Relaxed structures: I-42d CuAlS2(101) on P63/mmc MoTe2(0001)

3 cells of CuAlS2(101) on 8 of MoTe2(0001), with [11-1] along [1-100]; the film is strained by −1.7% and −4.4% in the plane and +2.9% along its normal. The learned potential PET-MAD placed the film on the substrate, for up to three pairs of terminations. DFT then relaxed up to 6 Å on each side of the interface, with the rest of the substrate held and the rest of the film rigid, and the same atoms of each slab alone.

The interface (24 Al, 24 Cu, 32 Mo, 48 S and 64 Te atoms), relaxed in r2SCAN+rVV10:
192
Lattice="0 6.1415 0 -14.1833 0 0 0 0 60.48" pbc="T T F"
Te -12.415 1.024 7.17
Te -8.869 1.024 7.17
Te -5.324 1.024 7.17
Te -1.778 1.024 7.17
Te -10.642 4.094 7.17
Te -7.097 4.094 7.17
Te -3.551 4.094 7.17
Te -0.005 4.094 7.17
Mo -10.644 2.048 8.96
Mo -7.099 2.048 8.96
Mo -3.553 2.048 8.96
Mo -0.007 2.048 8.96
Mo -12.417 5.119 8.96
Mo -8.871 5.119 8.96
Mo -5.326 5.119 8.96
Mo -1.78 5.119 8.96
Te -12.416 1.024 10.754
Te -8.87 1.024 10.754
Te -5.325 1.024 10.754
Te -1.779 1.024 10.754
Te -10.643 4.094 10.754
Te -7.098 4.094 10.754
Te -3.552 4.094 10.754
Te -0.006 4.094 10.754
Te -10.637 2.047 14.232
Te -7.092 2.047 14.232
Te -3.546 2.047 14.232
Te 0 2.047 14.232
Te -12.41 5.118 14.232
Te -8.865 5.118 14.232
Te -5.319 5.118 14.232
Te -1.773 5.118 14.232
Mo -12.41 1.024 16.027
Mo -8.865 1.024 16.027
Mo -5.319 1.024 16.027
Mo -1.773 1.024 16.027
Mo -10.637 4.094 16.027
Mo -7.092 4.094 16.027
Mo -3.546 4.094 16.027
Mo 0 4.094 16.027
Te -10.637 2.047 17.822
Te -7.092 2.047 17.822
Te -3.546 2.047 17.822
Te 0 2.047 17.822
Te -12.41 5.118 17.822
Te -8.865 5.118 17.822
Te -5.319 5.118 17.822
Te -1.773 5.118 17.822
Te -12.41 1.024 21.351
Te -8.865 1.024 21.351
Te -5.319 1.024 21.351
Te -1.773 1.024 21.351
Te -10.637 4.094 21.351
Te -7.092 4.094 21.351
Te -3.546 4.094 21.351
Te 0 4.094 21.351
Mo -10.637 2.047 23.147
Mo -7.092 2.047 23.147
Mo -3.546 2.047 23.147
Mo 0 2.047 23.147
Mo -12.41 5.118 23.147
Mo -8.865 5.118 23.147
Mo -5.319 5.118 23.147
Mo -1.773 5.118 23.147
Te -12.41 1.024 24.942
Te -8.865 1.024 24.942
Te -5.319 1.024 24.942
Te -1.773 1.024 24.942
Te -10.637 4.094 24.942
Te -7.092 4.094 24.942
Te -3.546 4.094 24.942
Te 0 4.094 24.942
Te -10.628 2.05 28.399
Te -3.534 2.047 28.393
Te -7.087 2.066 28.391
Te -0.001 2.057 28.406
Te -12.406 5.125 28.396
Te -8.858 5.113 28.405
Te -5.323 5.124 28.395
Te -1.751 5.138 28.394
Mo -12.409 1.03 30.186
Mo -8.839 1.023 30.182
Mo -5.325 1.04 30.178
Mo -1.768 1.031 30.209
Mo -14.172 4.104 30.194
Mo -10.643 4.101 30.194
Mo -7.089 4.096 30.21
Mo -3.526 4.108 30.162
Te -10.608 2.029 31.952
Te -7.084 2.049 32.004
Te -14.172 2.061 31.995
Te -3.57 2.076 31.959
Te -12.411 5.143 31.988
Te -8.886 5.123 31.987
Te -5.276 5.13 31.954
Te -1.765 5.11 31.985
S -2.063 1.011 34.993
S -11.592 3.104 34.981
S -6.83 5.129 34.982
Cu -8.854 5.686 35.295
Cu -4.065 1.631 35.35
Cu -13.584 3.664 35.396
Cu -7.626 3.439 36.149
Cu -12.357 1.399 36.153
Cu -2.92 5.496 36.162
S -5.851 2.025 36.477
S -1.168 4.066 36.517
S -10.59 6.127 36.479
Al -6.334 6.002 36.947
Al -1.598 1.89 36.965
Al -11.068 3.965 36.952
S -13.859 0.949 37.703
S -9.145 3.009 37.682
S -4.422 5.048 37.7
Al -9.555 0.894 38.279
Al -4.829 2.929 38.287
Al -0.1 4.978 38.294
S -2.906 1.939 38.824
S -12.357 3.991 38.822
S -7.631 6.047 38.812
Cu -12.858 1.887 39.514
Cu -8.14 3.942 39.5
Cu -3.411 5.978 39.51
S -10.909 0.868 40.077
S -6.191 2.919 40.078
S -1.462 4.963 40.084
Cu -6.708 0.781 40.698
Cu -1.98 2.829 40.698
Cu -11.435 4.876 40.698
S -0.029 1.863 41.337
S -9.485 3.91 41.337
S -4.757 5.957 41.337
Al -9.996 1.821 41.892
Al -5.268 3.868 41.892
Al -0.54 5.915 41.892
S -8.082 0.832 42.505
S -3.354 2.879 42.505
S -12.81 4.927 42.505
Al -3.842 0.801 43.141
Al -13.298 2.848 43.141
Al -8.57 4.896 43.141
S -11.37 1.855 43.678
S -6.642 3.903 43.678
S -1.915 5.95 43.678
Cu -7.183 1.806 44.355
Cu -2.455 3.853 44.355
Cu -11.911 5.9 44.355
S -5.22 0.818 44.927
S -0.492 2.866 44.927
S -9.948 4.913 44.927
Cu -1.019 0.748 45.548
Cu -10.474 2.795 45.548
Cu -5.746 4.842 45.548
S -8.524 1.829 46.186
S -3.796 3.876 46.186
S -13.251 5.923 46.186
Al -4.307 1.787 46.741
Al -13.762 3.834 46.741
Al -9.034 5.881 46.741
S -2.393 0.798 47.354
S -11.849 2.845 47.354
S -7.121 4.893 47.354
Al -12.337 0.767 47.99
Al -7.609 2.814 47.99
Al -2.881 4.862 47.99
S -5.688 1.791 48.517
S -0.961 3.838 48.517
S -10.416 5.885 48.517
Cu -1.394 1.722 49.228
Cu -10.849 3.769 49.228
Cu -6.122 5.816 49.228
S -13.662 0.666 49.795
S -8.934 2.713 49.795
S -4.207 4.761 49.795
Cu -9.641 0.595 50.481
Cu -4.913 2.642 50.481
Cu -0.185 4.689 50.481
S -2.893 1.671 50.92
S -12.348 3.718 50.92
S -7.62 5.766 50.92
Al -12.737 1.607 51.658
Al -8.009 3.654 51.658
Al -3.282 5.701 51.658
Al -6.139 0.654 52.179
Al -1.411 2.701 52.179
Al -10.867 4.748 52.179
S -10.824 0.763 52.397
S -6.097 2.811 52.397
S -1.369 4.858 52.397
S -14.137 1.655 53.352
S -9.409 3.702 53.352
S -4.681 5.749 53.352

The strained slab of I-42d CuAlS2(101) alone (24 Al, 24 Cu and 48 S atoms), relaxed in r2SCAN+rVV10:
96
Lattice="0 6.1415 0 -14.1833 0 0 0 0 32" pbc="T T F"
S -2.123 1.052 6.776
S -11.579 3.099 6.776
S -6.851 5.146 6.776
Cu -4.067 1.624 7.363
Cu -13.522 3.672 7.362
Cu -8.794 5.719 7.363
Cu -12.346 1.434 8.027
Cu -7.619 3.481 8.027
Cu -2.891 5.528 8.027
S -5.887 2.025 8.4
S -1.159 4.072 8.399
S -10.615 6.12 8.399
Al -1.618 1.882 8.784
Al -11.073 3.929 8.784
Al -6.346 5.976 8.784
S -13.877 0.947 9.548
S -9.149 2.994 9.548
S -4.421 5.041 9.548
Al -9.547 0.881 10.181
Al -4.819 2.928 10.182
Al -0.091 4.975 10.181
S -2.892 1.932 10.684
S -12.348 3.979 10.684
S -7.62 6.026 10.684
Cu -12.874 1.881 11.369
Cu -8.146 3.928 11.369
Cu -3.418 5.975 11.369
S -10.922 0.862 11.957
S -6.194 2.909 11.957
S -1.467 4.956 11.957
Cu -6.704 0.767 12.568
Cu -1.976 2.814 12.568
Cu -11.431 4.861 12.568
S -0.025 1.849 13.207
S -9.481 3.896 13.207
S -4.753 5.943 13.207
Al -9.992 1.806 13.762
Al -5.264 3.853 13.762
Al -0.536 5.9 13.762
S -8.078 0.818 14.375
S -3.35 2.865 14.375
S -12.806 4.912 14.375
Al -3.838 0.787 15.011
Al -13.294 2.834 15.011
Al -8.566 4.881 15.011
S -11.366 1.841 15.548
S -6.638 3.888 15.548
S -1.91 5.935 15.548
Cu -7.179 1.791 16.225
Cu -2.451 3.838 16.225
Cu -11.907 5.885 16.225
S -5.216 0.804 16.797
S -0.488 2.851 16.797
S -9.944 4.898 16.797
Cu -1.015 0.733 17.418
Cu -10.47 2.78 17.418
Cu -5.742 4.827 17.418
S -8.519 1.815 18.056
S -3.792 3.862 18.056
S -13.247 5.909 18.056
Al -4.303 1.772 18.611
Al -13.758 3.819 18.611
Al -9.03 5.866 18.611
S -2.389 0.784 19.224
S -11.845 2.831 19.224
S -7.117 4.878 19.224
Al -12.333 0.753 19.86
Al -7.605 2.8 19.86
Al -2.877 4.847 19.86
S -5.684 1.776 20.387
S -0.957 3.823 20.387
S -10.412 5.87 20.387
Cu -1.39 1.708 21.098
Cu -10.845 3.755 21.098
Cu -6.117 5.802 21.098
S -13.658 0.652 21.665
S -8.93 2.699 21.665
S -4.202 4.746 21.665
Cu -9.637 0.58 22.351
Cu -4.909 2.627 22.351
Cu -0.181 4.675 22.351
S -2.889 1.657 22.79
S -12.344 3.704 22.79
S -7.616 5.751 22.79
Al -12.733 1.592 23.528
Al -8.005 3.639 23.528
Al -3.277 5.686 23.528
Al -6.135 0.639 24.049
Al -1.407 2.687 24.049
Al -10.863 4.734 24.049
S -10.82 0.749 24.267
S -6.092 2.796 24.267
S -1.365 4.843 24.267
S -14.133 1.64 25.222
S -9.405 3.688 25.222
S -4.677 5.735 25.222

The interface (24 Al, 24 Cu, 32 Mo, 48 S and 64 Te atoms), relaxed in r2SCAN+rVV10:
192
Lattice="0 6.1415 0 -14.1833 0 0 0 0 60.48" pbc="T T F"
Te -12.415 1.024 7.055
Te -8.869 1.024 7.055
Te -5.324 1.024 7.055
Te -1.778 1.024 7.055
Te -10.642 4.094 7.055
Te -7.097 4.094 7.055
Te -3.551 4.094 7.055
Te -0.005 4.094 7.055
Mo -10.644 2.048 8.845
Mo -7.099 2.048 8.845
Mo -3.553 2.048 8.845
Mo -0.007 2.048 8.845
Mo -12.417 5.119 8.845
Mo -8.871 5.119 8.845
Mo -5.326 5.119 8.845
Mo -1.78 5.119 8.845
Te -12.416 1.024 10.639
Te -8.87 1.024 10.639
Te -5.325 1.024 10.639
Te -1.779 1.024 10.639
Te -10.643 4.094 10.639
Te -7.098 4.094 10.639
Te -3.552 4.094 10.639
Te -0.006 4.094 10.639
Te -10.637 2.047 14.117
Te -7.092 2.047 14.117
Te -3.546 2.047 14.117
Te 0 2.047 14.117
Te -12.41 5.118 14.117
Te -8.865 5.118 14.117
Te -5.319 5.118 14.117
Te -1.773 5.118 14.117
Mo -12.41 1.024 15.912
Mo -8.865 1.024 15.912
Mo -5.319 1.024 15.912
Mo -1.773 1.024 15.912
Mo -10.637 4.094 15.912
Mo -7.092 4.094 15.912
Mo -3.546 4.094 15.912
Mo 0 4.094 15.912
Te -10.637 2.047 17.707
Te -7.092 2.047 17.707
Te -3.546 2.047 17.707
Te 0 2.047 17.707
Te -12.41 5.118 17.707
Te -8.865 5.118 17.707
Te -5.319 5.118 17.707
Te -1.773 5.118 17.707
Te -12.41 1.024 21.236
Te -8.865 1.024 21.236
Te -5.319 1.024 21.236
Te -1.773 1.024 21.236
Te -10.637 4.094 21.236
Te -7.092 4.094 21.236
Te -3.546 4.094 21.236
Te 0 4.094 21.236
Mo -10.637 2.047 23.032
Mo -7.092 2.047 23.032
Mo -3.546 2.047 23.032
Mo 0 2.047 23.032
Mo -12.41 5.118 23.032
Mo -8.865 5.118 23.032
Mo -5.319 5.118 23.032
Mo -1.773 5.118 23.032
Te -12.41 1.024 24.827
Te -8.865 1.024 24.827
Te -5.319 1.024 24.827
Te -1.773 1.024 24.827
Te -10.637 4.094 24.827
Te -7.092 4.094 24.827
Te -3.546 4.094 24.827
Te 0 4.094 24.827
Te -14.168 2.049 28.287
Te -10.632 2.038 28.292
Te -7.088 2.034 28.3
Te -3.547 2.038 28.287
Te -12.409 5.118 28.293
Te -8.851 5.11 28.293
Te -5.318 5.112 28.292
Te -1.766 5.103 28.287
Mo -12.407 1.022 30.09
Mo -8.863 1.013 30.093
Mo -5.315 1.01 30.092
Mo -1.757 1.019 30.064
Mo -14.176 4.088 30.093
Mo -10.632 4.091 30.074
Mo -7.079 4.08 30.09
Mo -3.549 4.088 30.08
Te -7.094 2.03 31.886
Te -3.517 2.032 31.855
Te -0.002 2.038 31.885
Te -10.638 2.058 31.873
Te -12.394 5.115 31.879
Te -8.855 5.095 31.869
Te -5.313 5.111 31.893
Te -1.782 5.12 31.856
S -9.781 0.52 35.039
S -5.088 2.589 35.038
S -0.298 4.605 35.032
S -12.933 1.464 35.995
S -8.217 3.521 35.983
S -3.486 5.58 35.98
Al -5.241 0.724 36.081
Al -0.497 2.755 36.087
Al -9.958 4.816 36.108
Al -8.806 1.524 36.735
Al -4.079 3.578 36.727
Al -13.526 5.607 36.741
S -6.947 0.403 37.432
S -2.221 2.454 37.422
S -11.672 4.491 37.446
Cu -2.727 0.294 37.95
Cu -7.454 4.383 37.947
Cu -12.18 2.329 37.958
S -10.138 1.471 38.578
S -5.411 3.522 38.572
S -0.689 5.565 38.574
Cu -5.926 1.399 39.195
Cu -1.202 3.441 39.194
Cu -10.649 5.49 39.202
S -3.993 0.378 39.849
S -8.717 4.47 39.849
S -13.452 2.423 39.851
Al -13.95 0.325 40.406
Al -9.22 2.374 40.409
Al -4.494 4.421 40.407
S -7.304 1.375 41.022
S -2.577 3.422 41.022
S -12.032 5.469 41.022
Al -3.065 1.343 41.658
Al -12.52 3.391 41.658
Al -7.793 5.438 41.658
S -1.137 0.351 42.195
S -10.592 2.398 42.195
S -5.865 4.445 42.195
Cu -11.133 0.301 42.872
Cu -6.405 2.348 42.872
Cu -1.678 4.395 42.872
S -4.442 1.361 43.444
S -13.898 3.408 43.444
S -9.17 5.455 43.444
Cu -0.241 1.29 44.065
Cu -9.697 3.337 44.065
Cu -4.969 5.384 44.065
S -12.474 0.324 44.704
S -7.746 2.372 44.704
S -3.018 4.419 44.704
Al -8.257 0.282 45.258
Al -3.529 2.329 45.258
Al -12.985 4.376 45.258
S -1.616 1.341 45.871
S -11.071 3.388 45.871
S -6.343 5.435 45.871
Al -11.559 1.31 46.508
Al -6.831 3.357 46.508
Al -2.104 5.404 46.508
S -9.631 0.317 47.044
S -4.903 2.364 47.044
S -0.176 4.411 47.044
Cu -5.444 0.267 47.722
Cu -0.717 2.314 47.722
Cu -10.172 4.361 47.722
S -12.937 1.327 48.294
S -8.209 3.374 48.294
S -3.481 5.421 48.294
Cu -8.713 1.242 48.902
Cu -3.985 3.289 48.902
Cu -13.441 5.336 48.902
S -6.764 0.274 49.559
S -2.037 2.321 49.559
S -11.492 4.369 49.559
Al -2.531 0.225 50.093
Al -11.986 2.272 50.093
Al -7.259 4.319 50.093
S -10.101 1.204 50.696
S -5.373 3.251 50.696
S -0.645 5.299 50.696
Al -5.92 1.201 51.478
Al -1.192 3.249 51.478
Al -10.647 5.296 51.478
S -3.975 0.062 51.828
S -13.431 2.11 51.828
S -8.703 4.157 51.828
Cu -8.644 1.929 52.223
Cu -3.916 3.977 52.223
Cu -13.371 6.024 52.223
Cu -3.044 1.661 52.855
Cu -12.499 3.708 52.855
Cu -7.772 5.755 52.855
S -6.881 1.417 53.476
S -2.154 3.464 53.476
S -11.609 5.511 53.476

The strained slab of I-42d CuAlS2(101) alone (24 Al, 24 Cu and 48 S atoms), relaxed in r2SCAN+rVV10:
96
Lattice="0 6.1415 0 -14.1833 0 0 0 0 32" pbc="T T F"
S -9.751 0.513 6.749
S -5.023 2.56 6.749
S -0.295 4.606 6.749
S -12.939 1.484 7.761
S -8.212 3.531 7.761
S -3.484 5.578 7.761
Al -5.219 0.744 7.869
Al -0.491 2.791 7.869
Al -9.947 4.839 7.868
Al -8.81 1.524 8.467
Al -4.082 3.571 8.467
Al -13.537 5.618 8.467
S -6.947 0.416 9.187
S -2.22 2.463 9.187
S -11.675 4.511 9.187
Cu -2.719 0.304 9.719
Cu -12.174 2.351 9.719
Cu -7.446 4.398 9.719
S -10.134 1.474 10.322
S -5.406 3.521 10.322
S -0.678 5.568 10.322
Cu -5.915 1.399 10.949
Cu -1.187 3.446 10.95
Cu -10.642 5.494 10.949
S -3.988 0.374 11.61
S -13.444 2.421 11.61
S -8.716 4.468 11.61
Al -13.936 0.319 12.159
Al -9.208 2.366 12.159
Al -4.48 4.413 12.159
S -7.29 1.37 12.776
S -2.563 3.417 12.776
S -12.018 5.464 12.776
Al -3.051 1.339 13.412
Al -12.506 3.386 13.412
Al -7.779 5.433 13.412
S -1.123 0.346 13.949
S -10.578 2.393 13.949
S -5.851 4.44 13.949
Cu -11.119 0.296 14.626
Cu -6.391 2.343 14.626
Cu -1.664 4.39 14.626
S -4.428 1.356 15.198
S -13.884 3.403 15.198
S -9.156 5.45 15.198
Cu -0.227 1.285 15.819
Cu -9.682 3.332 15.819
Cu -4.955 5.379 15.819
S -12.46 0.32 16.457
S -7.732 2.367 16.457
S -3.004 4.414 16.457
Al -8.243 0.277 17.012
Al -3.515 2.324 17.012
Al -12.97 4.371 17.012
S -1.601 1.336 17.625
S -11.057 3.383 17.625
S -6.329 5.43 17.625
Al -11.545 1.305 18.261
Al -6.817 3.352 18.261
Al -2.09 5.399 18.261
S -9.617 0.312 18.798
S -4.889 2.359 18.798
S -0.162 4.406 18.798
Cu -5.43 0.262 19.476
Cu -0.702 2.309 19.476
Cu -10.158 4.356 19.476
S -12.922 1.322 20.047
S -8.195 3.369 20.047
S -3.467 5.416 20.047
Cu -8.699 1.237 20.656
Cu -3.971 3.284 20.656
Cu -13.427 5.331 20.656
S -6.75 0.27 21.313
S -2.022 2.317 21.313
S -11.478 4.364 21.313
Al -2.517 0.22 21.847
Al -11.972 2.267 21.847
Al -7.244 4.314 21.847
S -10.087 1.199 22.449
S -5.359 3.247 22.449
S -0.631 5.294 22.449
Al -5.905 1.197 23.231
Al -1.178 3.244 23.231
Al -10.633 5.291 23.231
S -3.961 0.058 23.582
S -13.417 2.105 23.582
S -8.689 4.152 23.582
Cu -8.63 1.925 23.977
Cu -3.902 3.972 23.977
Cu -13.357 6.019 23.977
Cu -3.03 1.656 24.609
Cu -12.485 3.703 24.609
Cu -7.757 5.75 24.609
S -6.867 1.412 25.23
S -2.139 3.459 25.23
S -11.595 5.507 25.23
